Relaxed structures: P63/mcm Sc5Si3(10-10) on Ia-3 La2O3(110)

2 cells of Sc5Si3(10-10) on 1 of La2O3(110), with [1-21-3] along [1-1-1]; the film is strained by +1.7% and −2.7% in the plane and +0.1% along its normal. The learned potential PET-MAD placed the film on the substrate, for up to three pairs of terminations. DFT then relaxed up to 6 Å on each side of the interface, with the rest of the substrate held and the rest of the film rigid, and the same atoms of each slab alone.

The interface (40 La, 60 O, 40 Sc and 24 Si atoms), relaxed in r2SCAN+rVV10:
164
Lattice="9.8162 0 0 -3.2721 9.2548 0 0 0 46.08" pbc="T T F"
O 0.89 4.561 7.019
La 4.711 0.272 7.075
O 4.1 2.507 7.087
O 7.115 6.402 7.219
La 1.665 2.4 7.306
La 4.948 6.988 7.28
O 2.652 7.501 7.298
La -1.365 4.477 7.465
O 2.568 0.045 7.63
O -0.659 2.122 7.556
La 1.816 5.771 8.795
O 5.627 0.937 9.048
O 4.325 5.663 9.002
O 5.628 8.332 8.962
La -1.796 7.83 9.085
La 4.753 3.272 9.182
O 2.262 3.368 9.327
O 7.13 3.611 9.277
O -0.551 5.779 9.279
La 8.031 1.32 9.393
O 2.236 6.903 10.942
O -0.788 9.168 10.877
La 4.723 7.082 10.974
O -0.532 2.456 11.1
La 4.898 0.006 11.18
La -1.616 4.638 11.18
O 7.094 6.813 11.23
La 1.826 2.185 11.39
O 4.312 2.358 11.389
O 7.343 0.053 11.472
La -1.45 7.966 12.931
O 7.095 3.458 13.002
O 4.314 5.945 13.017
O -0.551 5.642 13.091
La 8.367 1.421 13.159
O 2.231 3.675 13.227
La 1.822 6.048 13.159
O 0.895 0.901 13.317
O 0.895 8.362 13.302
La 4.722 3.602 13.388
La 7.994 4.759 14.935
O 4.167 9.246 14.863
O -2.488 7.166 14.952
O 4.056 2.019 15.073
La 1.636 2.314 15.163
La 4.908 6.941 15.163
O -0.784 2.609 15.253
O 2.488 6.716 15.374
La 1.822 9.123 15.392
O 5.649 4.636 15.463
La 8.367 1.025 16.938
O 2.377 3.726 17.009
O -0.895 5.52 17.024
O 1.041 0.953 17.099
La 4.722 3.207 17.167
La -1.823 7.834 17.167
O 0.551 8.241 17.235
O 5.993 1.169 17.324
O 5.503 7.937 17.31
La 1.45 5.916 17.395
La 1.45 2.446 18.942
O 5.76 4.558 18.87
O 8.775 2.271 18.96
O 2.721 7.071 19.081
La 4.908 0 19.171
La -1.636 4.627 19.171
O 3.823 2.184 19.26
La 5.095 6.809 19.399
O -2.231 6.984 19.381
O 0.784 4.697 19.471
O 5.978 1.008 21.04
O 1.015 1.31 21.032
La 5.098 3.323 20.997
O 0.593 8.093 21.055
La 8.341 1.404 21.177
La 1.839 6.025 21.177
O 7.506 3.82 21.318
O 5.516 8.276 21.299
O 4.177 5.519 21.376
La -1.828 8.256 21.368
La 4.705 0.078 22.888
O 3.963 2.411 22.92
O 0.837 4.821 23.026
O 7.351 6.703 23.201
O 2.588 7.289 23.236
O -0.716 2.268 23.272
La 1.622 2.311 23.253
La -1.469 4.56 23.256
La 4.928 6.914 23.25
O -0.925 9.214 23.382
La 1.989 5.833 24.991
La -1.946 8.012 25.099
O 5.439 8.481 25.135
La 4.6 2.958 25.155
O 4.477 5.312 25.154
La 8.242 1.524 25.259
O 2.253 3.533 25.276
O -0.009 5.079 26.445
O 6.615 3.633 26.5
O 6.467 0.593 26.57
Sc 1.458 3.632 27.17
Sc 5.109 5.186 27.177
Sc 4.825 8.46 27.204
Sc 1.669 0.417 27.454
Sc 1.669 9.037 27.645
Sc 8.16 4.434 27.653
Sc 0.112 6.606 27.897
Sc 6.479 2.153 28.032
Si 2.872 6.518 28.105
Si 7.074 7.054 28.076
Si -0.497 1.867 28.196
Si 3.704 2.322 28.188
Si 6.11 4.248 29.746
Si 0.421 4.603 29.739
Si -0.425 8.785 29.708
Si 3.681 9.231 29.742
Sc 3.263 4.431 29.979
Sc 1.638 2.096 30.126
Sc 4.917 6.741 30.074
Sc 6.501 9.069 30.103
Sc 4.904 1.488 30.716
Sc 8.155 2.739 30.732
Sc -1.621 6.146 30.676
Sc 1.629 7.315 30.699
Si 0.112 1.459 32.375
Si 3.165 2.752 32.375
Sc 0.78 4.439 32.375
Sc 5.765 4.392 32.375
Si 3.384 6.086 32.375
Si 6.437 7.379 32.375
Sc -0.779 9.019 32.375
Sc 4.052 9.066 32.375
Sc 4.936 1.506 34.034
Sc 8.154 2.696 34.034
Sc -1.608 6.133 34.034
Sc 1.61 7.324 34.034
Sc 1.639 2.104 34.647
Sc 3.276 4.418 34.643
Sc 4.911 6.731 34.647
Sc 6.548 9.046 34.643
Si 7.017 0.036 35.022
Si 6.078 4.17 35.02
Si 0.473 4.664 35.022
Si -0.466 8.798 35.02
Si -0.444 1.839 36.581
Si 3.72 2.366 36.579
Si 2.828 6.466 36.581
Si 6.992 6.993 36.579
Sc 6.546 2.102 36.888
Sc 8.181 4.418 36.886
Sc 0.002 6.73 36.888
Sc 1.637 9.045 36.886
Sc 1.629 0.372 37.477
Sc 1.647 3.833 37.477
Sc 4.901 4.999 37.477
Sc 4.919 8.46 37.477
Si 6.543 0.368 39.097
Si 6.546 3.836 39.093
Si -0.001 4.995 39.097
Si 0.002 8.463 39.093
Sc 4.342 1.933 39.213
Sc 8.752 2.283 39.215
Sc -2.202 6.56 39.213
Sc 2.208 6.91 39.215

The strained slab of P63/mcm Sc5Si3(10-10) alone (40 Sc and 24 Si atoms), relaxed in r2SCAN+rVV10:
64
Lattice="9.8162 0 0 -3.2721 9.2548 0 0 0 25.6" pbc="T T F"
Sc 1.683 0.333 6.884
Sc 1.576 3.88 6.884
Sc 4.955 4.96 6.884
Sc 4.848 8.508 6.884
Sc 6.536 2.107 7.375
Sc 8.174 4.42 7.375
Sc -0.006 6.734 7.374
Sc 1.629 9.047 7.376
Si -0.444 1.837 7.52
Si 3.703 2.376 7.52
Si 2.828 6.464 7.52
Si 6.975 7.004 7.52
Si 6.986 0.055 9.22
Si 6.09 4.158 9.221
Si 0.442 4.682 9.22
Si -0.455 8.785 9.22
Sc 1.63 2.106 9.566
Sc 3.266 4.42 9.572
Sc 4.902 6.734 9.566
Sc 6.538 9.047 9.573
Sc 4.92 1.515 10.207
Sc 8.155 2.697 10.207
Sc -1.625 6.143 10.206
Sc 1.611 7.324 10.207
Si 0.103 1.461 11.871
Si 3.156 2.754 11.871
Sc 0.771 4.441 11.871
Sc 5.757 4.394 11.871
Si 3.375 6.089 11.871
Si 6.429 7.382 11.871
Sc -0.787 9.022 11.871
Sc 4.043 9.068 11.871
Sc 4.927 1.508 13.53
Sc 8.146 2.699 13.53
Sc -1.617 6.136 13.53
Sc 1.602 7.326 13.53
Sc 1.631 2.106 14.143
Sc 3.268 4.42 14.139
Sc 4.903 6.734 14.143
Sc 6.54 9.048 14.139
Si 7.008 0.039 14.518
Si 6.069 4.173 14.516
Si 0.464 4.666 14.518
Si -0.475 8.8 14.516
Si -0.452 1.841 16.077
Si 3.712 2.368 16.075
Si 2.82 6.468 16.077
Si 6.984 6.996 16.075
Sc 6.538 2.105 16.384
Sc 8.172 4.42 16.382
Sc -0.006 6.732 16.384
Sc 1.628 9.047 16.382
Sc 1.621 0.374 16.973
Sc 1.638 3.836 16.973
Sc 4.893 5.002 16.973
Sc 4.911 8.463 16.973
Si 6.535 0.37 18.593
Si 6.537 3.838 18.589
Si -0.009 4.997 18.593
Si -0.007 8.466 18.589
Sc 4.333 1.935 18.709
Sc 8.744 2.285 18.711
Sc -2.211 6.563 18.709
Sc 2.199 6.913 18.711

The interface (40 La, 60 O, 40 Sc and 24 Si atoms), relaxed in r2SCAN+rVV10:
164
Lattice="9.8162 0 0 -3.2721 9.2548 0 0 0 46.08" pbc="T T F"
La 1.867 5.608 6.933
O 5.573 0.933 6.984
O 5.866 8.563 7.029
O 4.21 5.542 7.116
La -1.835 7.83 7.14
La 4.71 3.201 7.173
O -0.43 5.976 7.224
La 7.859 1.274 7.335
O 2.182 3.456 7.337
O 6.941 3.511 7.431
O -0.828 9.176 8.649
La 4.751 7.072 8.731
O 2.235 6.875 8.813
O -0.577 2.401 8.958
La -1.573 4.601 8.954
La 1.604 9.248 9.005
O 7.155 6.83 9.054
O 7.274 0.117 9.301
La 1.767 2.192 9.267
O 4.268 2.349 9.286
La -1.453 7.955 10.845
O 7.106 3.474 10.877
O 4.337 5.976 10.867
La 8.341 1.429 11.042
O -0.543 5.659 10.987
La 1.822 6.041 11.043
O 2.224 3.686 11.115
O 0.886 0.883 11.194
O 0.866 8.359 11.179
La 4.739 3.617 11.252
O 4.167 9.246 12.724
La 7.994 4.759 12.795
O -2.488 7.166 12.813
O 4.056 2.019 12.934
La 1.636 2.314 13.024
La 4.908 6.941 13.024
O -0.784 2.609 13.113
O 2.488 6.716 13.235
O 5.649 4.636 13.324
La 1.822 9.123 13.252
La 8.367 1.025 14.799
O 2.377 3.726 14.87
O -0.895 5.52 14.885
O 1.041 0.953 14.96
La 4.722 3.207 15.028
La -1.823 7.834 15.028
O 0.551 8.241 15.095
O 5.993 1.169 15.185
O 5.503 7.937 15.17
La 1.45 5.916 15.256
O 5.76 4.558 16.731
O 8.775 2.271 16.821
La 1.45 2.446 16.803
O 2.721 7.071 16.942
La 4.908 0 17.031
La -1.636 4.627 17.031
O 3.823 2.184 17.121
O -2.231 6.984 17.242
O 0.784 4.697 17.332
La 5.095 6.809 17.26
La 5.095 3.339 18.807
O 1.041 1.318 18.892
O 0.551 8.085 18.878
O 5.993 1.014 18.967
La 8.367 1.421 19.035
La 1.822 6.048 19.035
O 5.503 8.302 19.103
O 7.439 3.735 19.178
O 4.167 5.529 19.193
La -1.823 8.23 19.264
La 4.683 0.134 20.85
O 0.903 4.668 20.771
O 4.103 2.563 20.877
La 1.673 2.334 20.974
O 7.353 6.616 20.962
La 4.921 6.923 21.021
O -0.744 2.127 21.217
O 2.495 7.259 21.187
O 2.333 0.006 21.251
La -1.432 4.489 21.265
O 5.626 0.935 22.95
O 4.292 5.574 22.947
La 1.844 5.666 22.894
O 5.706 8.329 22.871
La 4.714 3.228 23.135
O 2.221 3.337 23.121
La -1.771 7.77 23.078
La 7.948 1.268 23.165
O 7.138 3.633 23.197
O -0.524 5.689 23.29
O 2.808 0.024 24.144
La 4.757 7.113 24.75
La 1.697 1.924 24.919
O -0.712 2.264 25.034
La 4.923 0.015 25.09
O 7.395 0.165 25.144
La -1.487 4.551 25.054
O 2.29 6.909 25.078
O 7.118 6.607 25.206
O 4.095 2.286 25.311
Sc 8.434 1.104 26.617
Sc 2.193 6.384 27.076
Sc 3.948 2.729 27.222
Sc 7.13 6.975 27.219
Si 1.255 0.335 27.447
Si 1.41 3.824 27.374
Si 4.742 5.38 27.515
Si 4.574 7.861 27.72
Sc -0.269 8.444 29.041
Sc 6.236 0.306 29.083
Sc 6.335 3.825 29.064
Sc -0.246 5.005 29.062
Sc 1.339 2.087 29.52
Sc 6.252 8.977 29.642
Sc 2.976 4.438 29.653
Si 4.21 1.884 29.939
Si 8.345 2.263 29.861
Si 1.809 6.964 29.93
Si 7.522 6.461 29.985
Sc 4.711 6.617 29.991
Si 1.835 0.014 31.494
Si 0.894 4.101 31.504
Si 5.08 4.498 31.544
Si 4.18 8.785 31.542
Sc 6.306 2.035 31.896
Sc 7.906 4.374 31.861
Sc -0.252 6.688 31.912
Sc 1.357 9.016 31.877
Sc -0.238 1.461 32.524
Sc 2.979 2.652 32.524
Sc 3.034 6.088 32.524
Sc 6.251 7.28 32.524
Si 4.754 1.416 34.183
Si 7.807 2.709 34.183
Sc 0.591 4.349 34.183
Sc 5.422 4.396 34.183
Si -1.79 6.043 34.183
Si 1.263 7.337 34.183
Sc -1.122 9.023 34.183
Sc 3.863 8.976 34.183
Sc -0.255 1.476 35.838
Sc 2.996 2.645 35.84
Sc 3.017 6.103 35.838
Sc 6.268 7.272 35.84
Sc 6.281 2.063 36.463
Sc 7.917 4.376 36.457
Sc -0.263 6.69 36.463
Sc 1.372 9.003 36.457
Si 1.83 0.005 36.824
Si 0.915 4.12 36.823
Si 5.102 4.632 36.824
Si 4.187 8.748 36.823
Si 4.199 1.795 38.496
Si 8.363 2.324 38.493
Si 7.471 6.423 38.496
Si 1.819 6.952 38.493
Sc 1.369 2.061 38.644
Sc 3.01 4.376 38.639
Sc 4.641 6.689 38.644
Sc 6.282 9.004 38.639
Sc 6.338 0.287 39.162
Sc 6.224 3.841 39.164
Sc -0.207 4.915 39.162
Sc -0.32 8.469 39.164

The strained slab of P63/mcm Sc5Si3(10-10) alone (40 Sc and 24 Si atoms), relaxed in r2SCAN+rVV10:
64
Lattice="9.8162 0 0 -3.2721 9.2548 0 0 0 25.6" pbc="T T F"
Sc 9.063 1.823 6.827
Sc 3.465 2.31 6.827
Sc 2.519 6.451 6.827
Sc 6.737 6.937 6.827
Si 1.4 0.299 6.97
Si 1.312 3.834 6.97
Si 4.672 4.927 6.97
Si 4.584 8.461 6.97
Sc 6.273 0.325 8.685
Sc 6.256 3.809 8.685
Sc -0.271 4.952 8.685
Sc -0.288 8.436 8.685
Sc 1.356 2.067 9.208
Sc 2.992 4.38 9.211
Sc 4.628 6.694 9.208
Sc 6.264 9.008 9.211
Si 4.185 1.801 9.443
Si 8.344 2.333 9.443
Si 7.457 6.428 9.443
Si 1.799 6.96 9.443
Si 1.815 0.007 11.076
Si 0.897 4.125 11.076
Si 5.087 4.635 11.076
Si 4.169 8.752 11.076
Sc 6.265 2.067 11.444
Sc -0.279 6.694 11.444
Sc 7.9 4.381 11.452
Sc 1.356 9.009 11.452
Sc -0.253 1.469 12.07
Sc 2.964 2.66 12.07
Sc 3.019 6.096 12.07
Sc 6.236 7.288 12.07
Si 4.738 1.424 13.729
Si 7.792 2.717 13.729
Sc 0.576 4.357 13.729
Sc 5.406 4.404 13.729
Si -1.806 6.051 13.729
Si 1.247 7.344 13.729
Sc -1.138 9.031 13.729
Sc 3.848 8.984 13.729
Sc -0.27 1.484 15.384
Sc 2.98 2.653 15.386
Sc 3.002 6.111 15.384
Sc 6.252 7.28 15.386
Sc 6.266 2.071 16.009
Sc 7.901 4.384 16.003
Sc -0.279 6.698 16.009
Sc 1.357 9.011 16.003
Si 1.814 0.013 16.37
Si 0.899 4.128 16.369
Si 5.086 4.64 16.37
Si 4.171 8.755 16.369
Si 4.183 1.803 18.042
Si 8.348 2.332 18.039
Si 7.455 6.43 18.042
Si 1.803 6.96 18.039
Sc 1.354 2.069 18.19
Sc 2.995 4.384 18.185
Sc 4.626 6.697 18.19
Sc 6.267 9.011 18.185
Sc 6.322 0.295 18.708
Sc 6.208 3.849 18.71
Sc -0.222 4.922 18.708
Sc -0.336 8.476 18.71

The interface (40 La, 60 O, 40 Sc and 24 Si atoms), relaxed in r2SCAN+rVV10:
164
Lattice="9.8162 0 0 -3.2721 9.2548 0 0 0 46.08" pbc="T T F"
O 5.573 0.933 7.046
La 1.867 5.608 6.995
O 5.866 8.563 7.091
La 4.71 3.201 7.235
O 4.21 5.542 7.178
La -1.835 7.83 7.202
O -0.43 5.976 7.286
La 7.859 1.274 7.397
O 2.182 3.456 7.399
O 6.941 3.511 7.493
O -0.828 9.176 8.711
La 4.751 7.072 8.793
O 2.235 6.875 8.876
O -0.577 2.401 9.021
La -1.573 4.601 9.016
O 7.155 6.83 9.116
La 1.604 9.248 9.067
La 1.767 2.192 9.329
O 4.268 2.349 9.348
O 7.274 0.117 9.363
O 7.106 3.474 10.939
O 4.337 5.976 10.929
La -1.453 7.955 10.907
O -0.543 5.659 11.049
La 8.341 1.429 11.104
La 1.822 6.041 11.105
O 2.224 3.686 11.178
O 0.866 8.359 11.241
O 0.886 0.883 11.256
La 4.739 3.617 11.314
O 4.167 9.246 12.786
La 7.994 4.759 12.858
O -2.488 7.166 12.875
O 4.056 2.019 12.996
La 1.636 2.314 13.086
La 4.908 6.941 13.086
O -0.784 2.609 13.175
O 2.488 6.716 13.297
La 1.822 9.123 13.314
O 5.649 4.636 13.386
La 8.367 1.025 14.861
O 2.377 3.726 14.932
O -0.895 5.52 14.947
O 1.041 0.953 15.022
La 4.722 3.207 15.09
La -1.823 7.834 15.09
O 5.993 1.169 15.247
O 5.503 7.937 15.232
O 0.551 8.241 15.158
La 1.45 5.916 15.318
O 5.76 4.558 16.793
O 8.775 2.271 16.883
La 1.45 2.446 16.865
O 2.721 7.071 17.004
La 4.908 0 17.093
La -1.636 4.627 17.093
O 3.823 2.184 17.183
La 5.095 6.809 17.322
O -2.231 6.984 17.304
O 0.784 4.697 17.394
La 5.095 3.339 18.869
O 0.551 8.085 18.94
O 5.993 1.014 19.029
O 1.041 1.318 18.954
La 8.367 1.421 19.097
La 1.822 6.048 19.097
O 7.439 3.735 19.24
O 5.503 8.302 19.165
O 4.167 5.529 19.255
La -1.823 8.23 19.326
O 0.898 4.636 20.845
La 4.713 0.143 20.882
O 4.073 2.573 20.916
La 1.634 2.303 21.108
O 7.339 6.665 21.05
La 4.901 6.944 21.105
La -1.42 4.51 21.311
O 2.488 7.256 21.251
O -0.93 9.226 21.27
O 9.043 2.076 21.351
O 5.607 0.967 22.959
O 4.379 5.61 23
La 1.855 5.673 22.974
La -1.766 7.938 23.032
La 4.764 3.276 23.072
O 5.69 8.335 23.057
O 2.319 3.417 23.171
O 7.143 3.582 23.151
La 7.933 1.231 23.399
O -0.607 5.861 23.351
O 2.653 0.446 23.993
La 1.349 8.916 24.926
La 8.143 4.424 25.043
La 4.794 7.205 24.957
O -0.497 2.291 25.11
O 2.528 6.778 25.075
La 1.921 2.289 25.154
O 6.936 0.14 25.332
O 4.325 1.667 26.338
O -2.155 6.396 26.408
Sc 2.706 6.168 27.118
Sc 6.331 0.697 27.212
Sc -0.426 1.69 27.155
Sc 4.583 3.414 27.533
Sc -0.417 5.416 27.469
Sc -2.025 8.101 27.628
Sc 6.237 5.762 27.861
Sc 3.042 1.098 27.98
Si 1.683 3.66 27.984
Si 7.365 3.21 28.059
Si 0.83 7.833 28.071
Si 5.031 8.284 28.114
Si 0.805 0.871 29.622
Si 4.074 5.508 29.584
Si 5.1 1.503 29.676
Si -1.533 6.092 29.731
Sc 7.875 1.138 30.022
Sc -0.362 3.474 30.025
Sc 1.315 5.757 30.039
Sc 2.893 8.117 29.976
Sc 2.961 2.902 30.64
Sc 6.168 4.062 30.631
Sc -0.393 8.662 30.65
Sc 6.191 7.511 30.653
Sc 0.509 1.126 32.31
Sc 5.34 1.172 32.309
Si 7.944 2.82 32.31
Si 1.181 4.113 32.31
Sc -1.204 5.8 32.309
Sc 3.781 5.753 32.31
Si 1.4 7.447 32.31
Si 4.453 8.741 32.31
Sc 2.952 2.867 33.969
Sc 6.17 4.057 33.969
Sc 6.224 7.495 33.969
Sc -0.374 8.685 33.969
Sc 7.836 1.152 34.578
Sc -0.345 3.465 34.582
Sc 1.292 5.779 34.578
Sc 2.928 8.092 34.582
Si 0.822 0.904 34.955
Si 5.033 1.398 34.956
Si 4.094 5.532 34.955
Si -1.511 6.025 34.956
Si 7.388 3.2 36.516
Si 1.736 3.727 36.513
Si 0.844 7.827 36.516
Si 5.008 8.354 36.513
Sc 2.925 1.151 36.821
Sc 4.563 3.464 36.823
Sc 6.197 5.779 36.821
Sc -1.982 8.091 36.823
Sc 6.207 0.567 37.412
Sc -0.355 1.733 37.412
Sc -0.337 5.194 37.412
Sc 2.917 6.36 37.412
Si 1.29 0.57 39.028
Si 4.559 1.729 39.032
Si 4.562 5.197 39.028
Si -1.985 6.356 39.032
Sc 2.358 3.294 39.148
Sc 6.768 3.644 39.15
Sc 5.63 7.921 39.148
Sc 0.224 8.271 39.15
